Relaxed crystal structures

NiIn (Pm-3m), relaxed in r2SCAN:
{"group": "Pm-3m", "cell": {"a": 3.114}, "sites": [["Ni", "1a", 0, 0, 0], ["In", "1b", 0.5, 0.5, 0.5]]}

HoIn (Pm-3m), relaxed in PBEsol:
{"group": "Pm-3m", "cell": {"a": 3.68}, "sites": [["Ho", "1a", 0, 0, 0], ["In", "1b", 0.5, 0.5, 0.5]]}
